Relaxed point defects in Li2TaNbO6 (R3)

Each is one defect in a periodic cell, named by the atoms that it adds and removes. Nearby atoms may have rearranged, and its site needn't be the most stable one. Unless it was free, the lattice is the bulk crystal's, which may come from another functional.

Li in place of one Ta atom (Li17Nb8O48Ta7, charge -4), loosely relaxed in r2SCAN:
80
Lattice="-5.1363 -8.8963 0 -10.2726 0 0 -5.1363 -2.9654 -9.2268" pbc="T T T"
Li -12.659 -7.367 -9.117
Li -7.852 -7.281 -9.115
Li -10.309 -3.152 -9.104
Li -10.28 -5.931 -8.662
Ta -12.851 -10.376 -8.552
Ta -15.41 -5.944 -8.55
Ta -17.963 -10.368 -8.549
O -11.184 -10.564 -7.61
O -16.32 -10.543 -7.612
O -13.519 -8.863 -7.619
O -8.385 -8.879 -7.616
O -16.373 -7.291 -7.618
O -13.77 -6.094 -7.611
O -5.806 -4.41 -7.612
O -13.826 -2.831 -7.62
O -8.663 -2.823 -7.612
O -11.303 -7.285 -7.488
O -8.572 -6.151 -7.495
O -10.929 -4.351 -7.493
Li -10.26 -8.857 -6.993
Li -12.813 -4.465 -7.005
Li -7.739 -4.465 -7.002
Li -15.404 -8.902 -6.846
Nb -12.745 -7.412 -6.274
Nb -7.742 -7.329 -6.271
Nb -10.32 -3.046 -6.264
Li -10.273 -5.94 -6.207
Nb -5.131 -2.961 -6.207
O -14.73 -10.311 -5.328
O -9.608 -10.327 -5.287
O -16.973 -8.769 -5.322
O -14.513 -7.606 -5.33
O -9.406 -7.633 -5.315
O -12.161 -5.832 -5.304
O -14.407 -4.305 -5.284
O -9.242 -4.344 -5.306
O -6.795 -3.166 -5.29
O -11.87 -8.786 -5.219
O -6.993 -5.887 -5.226
O -11.949 -3.111 -5.223
Li -15.369 -5.991 -4.553
Li -7.672 -10.322 -4.549
Li -7.768 -1.484 -4.548
Ta -15.408 -8.898 -4.009
Ta -10.291 -8.857 -3.922
Ta -12.797 -4.453 -3.924
Ta -7.727 -4.479 -3.921
O -13.758 -9.106 -3.03
O -8.607 -9.058 -3.035
O -5.775 -7.365 -3.03
O -13.804 -5.811 -3.037
O -6.058 -4.624 -2.993
O -8.402 -2.932 -3.038
O -3.238 -2.936 -2.989
O -11.268 -1.325 -3.028
O -6.107 -1.346 -2.998
O -10.968 -7.408 -2.918
O -8.644 -5.805 -2.92
O -11.198 -4.591 -2.915
Li -12.893 -7.461 -2.315
Li -7.628 -7.442 -2.327
Li -10.285 -2.886 -2.318
Li -5.138 -2.974 -2.068
Nb -10.267 -5.928 -1.62
Nb -5.112 -5.891 -1.599
Nb -7.674 -1.517 -1.599
Nb -2.615 -1.486 -1.603
O -4.412 -4.431 -0.765
O -6.763 -2.858 -0.76
O -4.225 -1.603 -0.754
O -12.17 -8.854 -0.66
O -7.023 -8.815 -0.693
O -14.393 -7.301 -0.69
O -9.282 -7.278 -0.656
O -11.934 -6.127 -0.669
O -6.794 -6.118 -0.664
O -9.597 -4.404 -0.658
O -11.849 -2.826 -0.658
O -9.397 -1.686 -0.698
Li -10.267 -0.004 -0.009

Li in place of one Ta atom (Li17Nb8O48Ta7, charge -2), loosely relaxed in r2SCAN:
80
Lattice="-5.1363 -8.8963 0 -10.2726 0 0 -5.1363 -2.9654 -9.2268" pbc="T T T"
Li -7.785 -7.357 -9.167
Li -10.031 -5.882 -8.696
Ta -18.013 -10.445 -8.603
Ta -12.833 -10.392 -8.566
Ta -15.432 -5.946 -8.574
O -16.349 -10.854 -7.695
O -16.294 -7.358 -7.658
O -11.188 -10.575 -7.611
O -8.312 -8.943 -7.611
O -13.358 -8.782 -7.648
O -8.387 -6.173 -7.62
O -13.789 -6.088 -7.618
O -5.818 -4.425 -7.618
O -13.876 -2.869 -7.646
O -8.712 -2.842 -7.64
O -11.169 -4.866 -7.402
O -11.171 -6.36 -7.249
Li -7.74 -4.47 -7.017
Li -15.425 -8.931 -6.869
Li -12.968 -4.447 -6.919
Li -10.107 -9.058 -6.803
Nb -7.702 -7.303 -6.34
Nb -12.814 -7.319 -6.248
Nb -10.281 -3.039 -6.224
Nb -5.162 -2.991 -6.22
O -14.743 -10.408 -5.367
O -16.859 -8.784 -5.394
O -11.728 -8.69 -5.429
O -9.59 -10.338 -5.328
O -9.314 -7.655 -5.329
O -14.451 -7.578 -5.318
O -9.263 -4.398 -5.335
O -14.424 -4.303 -5.273
O -11.946 -3.158 -5.251
O -6.831 -3.162 -5.317
O -6.971 -5.882 -5.245
O -12.28 -5.87 -5.087
Li -10.314 -6.004 -4.904
Li -17.923 -10.31 -4.631
Li -12.86 -10.336 -4.577
Li -15.387 -5.966 -4.525
Ta -15.475 -8.882 -3.963
Ta -10.244 -8.885 -3.946
Ta -7.699 -4.479 -3.936
Ta -12.858 -4.414 -3.866
O -13.75 -9.112 -3.139
O -8.419 -2.934 -3.084
O -6.128 -1.331 -3.083
O -8.584 -9.042 -3.042
O -10.93 -7.368 -3.025
O -5.801 -7.372 -3.026
O -13.854 -5.776 -2.966
O -8.693 -5.798 -2.996
O -6.067 -4.63 -2.976
O -3.301 -2.885 -2.967
O -11.272 -1.342 -3.042
O -11.219 -4.58 -2.921
Li -12.875 -7.489 -2.421
Li -7.66 -7.403 -2.334
Li -10.288 -2.907 -2.337
Li -5.176 -2.938 -2.085
Nb -10.284 -5.919 -1.626
Nb -5.114 -5.87 -1.56
Nb -7.715 -1.538 -1.649
Nb -2.632 -1.481 -1.589
O -12.194 -8.838 -0.774
O -6.772 -2.863 -0.838
O -7.021 -8.805 -0.69
O -14.431 -7.323 -0.678
O -9.292 -7.257 -0.653
O -11.926 -6.15 -0.669
O -6.827 -6.122 -0.685
O -9.58 -4.393 -0.702
O -4.443 -4.434 -0.679
O -11.851 -2.83 -0.687
O -9.409 -1.689 -0.728
O -4.242 -1.542 -0.739
Li -10.309 -8.9 -0.069
Li -7.678 -4.391 -0.082
Li -10.286 -0.035 -0.017

Li in place of one Ta atom (Li17Nb8O48Ta7), loosely relaxed in r2SCAN:
80
Lattice="-5.1363 -8.8963 0 -10.2726 0 0 -5.1363 -2.9654 -9.2268" pbc="T T T"
Li -12.831 -7.349 -9.223
Li -10.234 -6.014 -9.038
Ta -18.009 -10.408 -8.571
Ta -12.818 -10.364 -8.609
Ta -15.445 -5.871 -8.573
O -16.522 -7.201 -7.655
O -8.759 -2.814 -7.67
O -16.316 -10.667 -7.638
O -11.196 -10.548 -7.619
O -8.333 -8.89 -7.601
O -13.436 -8.8 -7.635
O -13.796 -6.124 -7.623
O -5.854 -4.384 -7.617
O -13.856 -2.843 -7.634
O -11.073 -7.182 -7.513
O -8.869 -6.158 -7.52
O -10.284 -5.991 -7.088
Li -15.436 -8.803 -7.006
Li -7.793 -4.447 -6.959
Li -10.209 -8.889 -6.909
Li -13.069 -4.464 -6.81
Nb -7.678 -7.46 -6.182
Nb -12.894 -7.42 -6.204
Nb -5.178 -2.926 -6.226
Nb -10.173 -2.777 -6.175
O -9.261 -4.261 -5.367
O -11.887 -3.218 -5.417
O -9.624 -10.307 -5.307
O -14.643 -10.229 -5.28
O -16.933 -8.815 -5.326
O -11.859 -8.731 -5.274
O -14.553 -7.576 -5.312
O -9.352 -7.648 -5.282
O -7.066 -5.87 -5.315
O -12.207 -5.846 -5.347
O -14.415 -4.281 -5.325
O -6.829 -3.133 -5.306
Li -10.267 -5.912 -4.827
Li -5.166 -5.886 -4.578
Li -2.563 -1.484 -4.56
Li -12.795 -10.335 -4.483
Ta -12.847 -4.443 -3.955
Ta -10.28 -8.878 -3.913
Ta -7.727 -4.425 -3.939
Ta -15.42 -8.845 -3.847
O -13.827 -5.807 -3.081
O -3.213 -2.885 -3.071
O -8.602 -9.055 -3.035
O -13.757 -9.033 -2.996
O -10.95 -7.368 -2.991
O -5.859 -7.335 -3.011
O -8.715 -5.768 -3.034
O -11.198 -4.609 -3.016
O -6.07 -4.631 -3.039
O -8.412 -2.895 -3.043
O -11.245 -1.335 -3.033
O -6.145 -1.338 -3.02
Li -7.732 -7.385 -2.359
Li -12.841 -7.415 -2.335
Li -5.146 -2.956 -2.268
Li -10.301 -2.92 -2.323
Nb -10.289 -5.881 -1.64
Nb -5.109 -5.867 -1.604
Nb -7.684 -1.526 -1.578
Nb -2.647 -1.475 -1.6
O -4.342 -4.406 -0.866
O -6.77 -2.864 -0.755
O -4.261 -1.56 -0.761
O -12.148 -8.861 -0.658
O -7.036 -8.806 -0.69
O -14.396 -7.282 -0.693
O -9.248 -7.218 -0.707
O -11.927 -6.141 -0.68
O -9.632 -4.37 -0.679
O -11.874 -2.82 -0.684
O -9.412 -1.662 -0.686
O -6.781 -6.076 -0.642
Li -10.235 -8.817 -0.146
Li -5.143 -8.885 -0.028
Li -2.603 -4.45 0

Li in place of one Ta atom (Li17Nb8O48Ta7, charge +2, atomic moments summing to 1.7 μB), loosely relaxed in r2SCAN:
80
Lattice="-5.1363 -8.8963 0 -10.2726 0 0 -5.1363 -2.9654 -9.2268" pbc="T T T"
Li -10.29 -11.826 -9.185
Li -13.011 -7.597 -9.218
Li -17.916 -7.501 -9.223
Li -9.55 -5.951 -8.862
Ta -12.815 -10.397 -8.557
Ta -15.477 -5.864 -8.571
Ta -17.99 -10.414 -8.507
O -11.518 -5.645 -8.549
O -11.28 -6.78 -7.855
O -16.296 -10.691 -7.595
O -11.196 -10.565 -7.58
O -8.326 -8.912 -7.553
O -13.47 -8.82 -7.614
O -16.492 -7.238 -7.644
O -13.853 -6.144 -7.589
O -8.283 -6.083 -7.562
O -5.83 -4.366 -7.608
O -13.846 -2.86 -7.595
O -8.765 -2.849 -7.64
Li -15.471 -8.883 -7.106
Li -7.692 -4.356 -6.885
Li -10.172 -9.013 -6.836
Li -13.043 -4.47 -6.8
Nb -12.978 -7.388 -6.183
Nb -5.146 -2.963 -6.206
Nb -7.663 -7.405 -6.138
Nb -10.142 -2.799 -6.112
O -11.801 -8.681 -5.381
O -9.39 -7.57 -5.365
O -12.192 -5.84 -5.363
O -9.246 -4.326 -5.359
O -11.871 -3.215 -5.381
O -9.63 -10.297 -5.305
O -16.889 -8.836 -5.326
O -14.403 -4.302 -5.296
O -6.818 -3.187 -5.28
O -14.588 -10.264 -5.197
O -14.551 -7.549 -5.233
O -6.992 -5.931 -5.155
Li -12.694 -10.353 -4.679
Li -10.293 -5.896 -4.643
Li -12.864 -1.53 -4.62
Li -5.123 -5.864 -4.473
Ta -10.268 -8.865 -3.926
Ta -15.529 -8.838 -3.885
Ta -12.828 -4.438 -3.937
Ta -7.681 -4.442 -3.874
O -8.589 -9.026 -3.07
O -3.194 -2.876 -3.073
O -13.753 -8.942 -2.97
O -10.954 -7.359 -3.015
O -5.85 -7.356 -2.962
O -13.843 -5.769 -3.033
O -8.707 -5.774 -2.991
O -11.185 -4.646 -3.009
O -11.218 -1.353 -3.003
O -6.165 -1.309 -3.02
O -6.059 -4.601 -2.928
O -8.35 -2.913 -2.925
Li -7.714 -7.369 -2.278
Li -12.827 -7.265 -2.32
Li -10.307 -2.992 -2.305
Li -5.064 -2.947 -2.265
Nb -7.842 -1.282 -1.753
Nb -10.273 -5.923 -1.62
Nb -2.62 -1.453 -1.619
Nb -5.091 -5.884 -1.535
O -4.266 -1.579 -0.823
O -7.039 -8.815 -0.667
O -14.367 -7.31 -0.66
O -9.243 -7.239 -0.677
O -11.924 -6.219 -0.666
O -9.677 -4.379 -0.672
O -4.344 -4.435 -0.737
O -11.877 -2.815 -0.688
O -9.392 -1.66 -0.681
O -12.119 -8.97 -0.592
O -6.781 -6.126 -0.611
O -6.887 -2.983 -0.576
Li -10.211 -8.856 -0.102

Li in place of one Ta atom (Li17Nb8O48Ta7, charge +4), loosely relaxed in r2SCAN:
80
Lattice="-5.1363 -8.8963 0 -10.2726 0 0 -5.1363 -2.9654 -9.2268" pbc="T T T"
Li -17.954 -7.533 -9.169
Li -5.156 -2.966 -9.169
Li -9.462 -5.869 -8.888
O -11.491 -5.534 -8.607
Ta -17.996 -10.433 -8.525
Ta -12.825 -10.407 -8.548
Ta -15.445 -5.91 -8.532
O -11.107 -6.538 -7.857
O -16.304 -10.715 -7.59
O -11.216 -10.59 -7.568
O -8.302 -8.905 -7.576
O -13.443 -8.802 -7.611
O -16.355 -7.304 -7.591
O -13.754 -6.147 -7.619
O -5.81 -4.404 -7.59
O -13.863 -2.858 -7.593
O -8.792 -2.864 -7.648
O -8.343 -6.123 -7.528
Li -15.487 -8.928 -7.061
Li -7.701 -4.404 -6.892
Li -10.154 -9.044 -6.842
Li -13.016 -4.44 -6.801
Nb -13.003 -7.41 -6.159
Nb -7.685 -7.346 -6.198
Nb -5.161 -2.988 -6.192
Nb -10.134 -2.804 -6.108
O -11.791 -8.688 -5.383
O -11.879 -3.245 -5.413
O -9.643 -10.322 -5.293
O -16.907 -8.822 -5.314
O -9.367 -7.621 -5.329
O -12.178 -5.87 -5.34
O -14.394 -4.317 -5.282
O -9.256 -4.342 -5.347
O -6.835 -3.193 -5.285
O -14.61 -10.253 -5.204
O -14.549 -7.537 -5.198
O -6.983 -5.903 -5.161
Li -12.712 -10.365 -4.681
Li -10.278 -5.921 -4.657
Li -12.881 -1.522 -4.689
Li -5.132 -5.852 -4.474
Ta -10.291 -8.884 -3.939
Ta -15.583 -8.834 -3.91
Ta -12.814 -4.428 -3.943
Ta -7.682 -4.448 -3.876
O -8.596 -9.025 -3.061
O -3.171 -2.871 -3.078
O -13.783 -8.934 -2.978
O -10.952 -7.361 -3.011
O -5.864 -7.335 -2.955
O -8.711 -5.773 -2.985
O -13.833 -5.735 -2.979
O -11.175 -4.632 -3.009
O -11.215 -1.361 -2.97
O -6.181 -1.318 -3.026
O -6.062 -4.594 -2.913
O -8.352 -2.908 -2.938
Li -7.748 -7.363 -2.308
Li -12.832 -7.274 -2.329
Li -10.25 -3.009 -2.303
Li -5.07 -2.922 -2.311
Nb -7.879 -1.267 -1.783
Nb -10.292 -5.927 -1.629
Nb -2.577 -1.457 -1.641
Nb -5.117 -5.915 -1.543
O -4.269 -1.553 -0.899
O -7.038 -8.817 -0.656
O -14.388 -7.313 -0.654
O -9.243 -7.22 -0.669
O -11.933 -6.226 -0.674
O -9.699 -4.353 -0.7
O -4.411 -4.418 -0.7
O -9.399 -1.685 -0.685
O -12.142 -8.96 -0.607
O -6.786 -6.124 -0.595
O -6.858 -2.978 -0.57
O -11.949 -2.834 -0.59
Li -10.225 -8.85 -0.124
Li -7.904 -4.624 -0.017

Li in place of one Ta atom (Li17Nb8O48Ta7, charge -1, atomic moments summing to 0.8 μB), loosely relaxed in r2SCAN:
80
Lattice="-5.1363 -8.8963 0 -10.2726 0 0 -5.1363 -2.9654 -9.2268" pbc="T T T"
Li -12.803 -7.409 -9.168
Li -10.472 -6.273 -8.818
Ta -17.983 -10.404 -8.573
Ta -12.834 -10.361 -8.566
Ta -15.453 -5.869 -8.579
O -8.362 -8.815 -7.654
O -16.596 -7.171 -7.671
O -16.331 -10.642 -7.597
O -11.19 -10.552 -7.61
O -13.602 -8.897 -7.642
O -11.425 -7.431 -7.616
O -13.857 -6.125 -7.594
O -5.839 -4.364 -7.632
O -13.833 -2.829 -7.616
O -8.692 -2.805 -7.615
O -9.277 -5.476 -7.545
O -10.422 -4.767 -7.486
Li -10.274 -8.847 -7
Li -15.38 -8.802 -6.924
Li -13.008 -4.507 -6.821
Li -7.692 -4.355 -6.843
Nb -12.732 -7.444 -6.321
Nb -7.661 -7.538 -6.17
Nb -10.195 -2.873 -6.177
Nb -5.135 -2.933 -6.226
O -14.58 -7.68 -5.355
O -9.407 -7.59 -5.383
O -7.115 -5.875 -5.364
O -11.912 -3.232 -5.4
O -14.655 -10.316 -5.252
O -9.582 -10.313 -5.311
O -16.986 -8.843 -5.312
O -12.184 -5.861 -5.339
O -14.412 -4.311 -5.327
O -6.797 -3.166 -5.297
O -11.852 -8.798 -5.245
O -9.262 -4.25 -5.205
Li -15.388 -5.979 -4.646
Li -10.275 -5.916 -4.646
Li -12.795 -1.544 -4.524
Li -7.661 -1.475 -4.508
Ta -12.833 -4.483 -3.953
Ta -10.285 -8.899 -3.938
Ta -15.307 -8.822 -3.896
Ta -7.691 -4.438 -3.908
O -8.583 -9.043 -3.086
O -13.808 -5.831 -3.051
O -3.19 -2.918 -3.084
O -11.226 -1.322 -3.089
O -13.705 -9.04 -2.961
O -10.917 -7.359 -3.026
O -5.817 -7.348 -3.035
O -8.665 -5.793 -2.988
O -11.181 -4.649 -3.013
O -6.023 -4.642 -3.023
O -8.366 -2.905 -3.015
O -6.107 -1.333 -2.986
Li -10.305 -2.915 -2.379
Li -12.804 -7.406 -2.343
Li -7.664 -7.423 -2.322
Li -5.075 -2.95 -2.152
Nb -10.24 -5.925 -1.621
Nb -5.11 -5.893 -1.605
Nb -7.663 -1.537 -1.56
Nb -2.592 -1.448 -1.649
O -4.22 -1.61 -0.856
O -4.356 -4.452 -0.78
O -7.026 -8.81 -0.702
O -14.386 -7.302 -0.68
O -9.265 -7.294 -0.706
O -11.917 -6.174 -0.698
O -6.801 -6.121 -0.684
O -9.632 -4.402 -0.658
O -6.788 -2.904 -0.747
O -11.845 -2.83 -0.725
O -9.394 -1.664 -0.679
O -12.126 -8.881 -0.605
Li -12.808 -4.479 -0.137
Li -5.064 -0.058 -0.065
Li -5.152 -8.881 -0.026

Li in place of one Ta atom (Li17Nb8O48Ta7, charge +1, atomic moments summing to 0.9 μB), loosely relaxed in r2SCAN:
80
Lattice="-5.1363 -8.8963 0 -10.2726 0 0 -5.1363 -2.9654 -9.2268" pbc="T T T"
Ta -18.012 -10.423 -8.57
Ta -12.807 -10.361 -8.592
Ta -15.448 -5.865 -8.577
O -16.314 -10.66 -7.626
O -11.191 -10.548 -7.608
O -8.322 -8.865 -7.608
O -13.439 -8.782 -7.63
O -16.504 -7.212 -7.639
O -13.774 -6.132 -7.629
O -8.916 -6.082 -7.557
O -5.844 -4.381 -7.614
O -13.858 -2.84 -7.622
O -8.764 -2.798 -7.645
O -10.923 -7.157 -7.509
O -10.248 -6.017 -7.229
Li -15.431 -8.849 -7.118
Li -10.165 -8.984 -6.866
Li -7.753 -4.386 -6.894
Li -13.063 -4.462 -6.812
Nb -7.633 -7.514 -6.165
Nb -12.981 -7.404 -6.176
Nb -5.174 -2.941 -6.223
Nb -10.183 -2.764 -6.148
O -12.194 -5.84 -5.372
O -9.287 -4.278 -5.361
O -11.899 -3.203 -5.405
O -9.629 -10.302 -5.314
O -14.646 -10.216 -5.254
O -16.941 -8.832 -5.281
O -11.846 -8.695 -5.324
O -14.59 -7.557 -5.275
O -9.353 -7.631 -5.312
O -7.09 -5.872 -5.341
O -14.421 -4.29 -5.315
O -6.845 -3.149 -5.32
Li -10.281 -5.914 -4.62
Li -2.584 -1.521 -4.552
Li -12.78 -10.336 -4.504
Li -5.19 -5.868 -4.547
Ta -12.843 -4.446 -3.954
Ta -10.276 -8.87 -3.924
Ta -7.736 -4.429 -3.934
Ta -15.418 -8.858 -3.802
O -13.828 -5.804 -3.075
O -3.208 -2.889 -3.067
O -8.606 -9.055 -3.044
O -13.75 -9.026 -2.975
O -10.947 -7.352 -3.014
O -5.862 -7.345 -2.992
O -8.725 -5.775 -3.035
O -11.194 -4.623 -3.023
O -6.076 -4.643 -3.044
O -8.406 -2.896 -3.042
O -11.242 -1.348 -2.999
O -6.153 -1.324 -3.038
Li -5.141 -2.97 -2.419
Li -12.834 -7.405 -2.329
Li -7.732 -7.385 -2.342
Li -10.297 -2.941 -2.321
Nb -10.29 -5.894 -1.633
Nb -5.113 -5.88 -1.604
Nb -7.681 -1.528 -1.58
Nb -2.639 -1.462 -1.601
O -4.341 -4.414 -0.851
O -4.261 -1.525 -0.771
O -7.042 -8.797 -0.68
O -14.396 -7.28 -0.677
O -9.244 -7.21 -0.693
O -11.931 -6.16 -0.684
O -9.656 -4.364 -0.685
O -6.792 -2.875 -0.733
O -9.408 -1.671 -0.684
O -12.147 -8.87 -0.637
O -6.778 -6.066 -0.622
O -11.895 -2.814 -0.646
Li -10.23 -8.798 -0.122
Li -7.767 -4.412 -0.052
Li -5.147 -8.884 -0.022
Li -12.852 -4.491 -0.04
Li -5.091 -2.981 -0.013

Li in place of one Ta atom (Li17Nb8O48Ta7, charge +3, atomic moments summing to 0.8 μB), loosely relaxed in r2SCAN:
80
Lattice="-5.1363 -8.8963 0 -10.2726 0 0 -5.1363 -2.9654 -9.2268" pbc="T T T"
Li -13.051 -7.597 -9.221
Li -17.924 -7.537 -9.185
Li -5.145 -2.951 -9.167
Li -9.464 -5.894 -8.899
Ta -15.473 -5.886 -8.575
O -11.474 -5.534 -8.624
Ta -17.986 -10.422 -8.503
Ta -12.822 -10.42 -8.547
O -11.129 -6.539 -7.862
O -16.297 -10.71 -7.593
O -11.203 -10.579 -7.573
O -8.311 -8.911 -7.561
O -13.456 -8.816 -7.611
O -16.46 -7.254 -7.629
O -13.782 -6.166 -7.632
O -5.808 -4.39 -7.601
O -13.85 -2.869 -7.592
O -8.762 -2.86 -7.631
O -8.286 -6.067 -7.546
Li -15.486 -8.909 -7.125
Li -7.676 -4.357 -6.857
Li -10.158 -9.035 -6.839
Li -13.037 -4.469 -6.804
Nb -13.021 -7.424 -6.157
Nb -5.143 -2.971 -6.195
Nb -7.669 -7.411 -6.137
Nb -10.142 -2.806 -6.106
O -11.811 -8.694 -5.381
O -9.401 -7.583 -5.379
O -12.192 -5.878 -5.362
O -11.878 -3.24 -5.389
O -9.632 -10.309 -5.3
O -16.906 -8.851 -5.317
O -14.399 -4.32 -5.29
O -9.251 -4.327 -5.349
O -6.815 -3.202 -5.279
O -14.597 -10.26 -5.194
O -14.584 -7.538 -5.22
O -6.997 -5.939 -5.146
Li -12.693 -10.369 -4.691
Li -10.286 -5.909 -4.65
Li -2.609 -1.535 -4.638
Li -5.138 -5.846 -4.472
Ta -10.278 -8.869 -3.934
Ta -15.549 -8.845 -3.884
Ta -12.814 -4.43 -3.94
Ta -7.694 -4.447 -3.877
O -8.592 -9.03 -3.073
O -3.184 -2.875 -3.076
O -13.768 -8.918 -2.981
O -10.959 -7.363 -3.017
O -8.713 -5.781 -2.989
O -13.84 -5.743 -2.996
O -11.184 -4.644 -3.007
O -11.215 -1.365 -2.983
O -6.169 -1.317 -3.029
O -5.859 -7.353 -2.949
O -6.07 -4.602 -2.917
O -8.355 -2.914 -2.93
Li -7.746 -7.379 -2.293
Li -12.823 -7.255 -2.305
Li -10.289 -3.007 -2.296
Li -5.064 -2.943 -2.311
Nb -7.857 -1.266 -1.788
Nb -10.285 -5.932 -1.628
Nb -2.61 -1.448 -1.624
Nb -5.118 -5.917 -1.531
O -4.276 -1.56 -0.855
O -7.035 -8.806 -0.67
O -14.381 -7.31 -0.652
O -9.241 -7.231 -0.669
O -11.928 -6.224 -0.669
O -9.69 -4.38 -0.68
O -4.398 -4.422 -0.705
O -11.893 -2.809 -0.658
O -9.381 -1.674 -0.684
O -12.133 -8.965 -0.607
O -6.782 -6.11 -0.592
O -6.881 -2.973 -0.562
Li -10.231 -8.846 -0.112
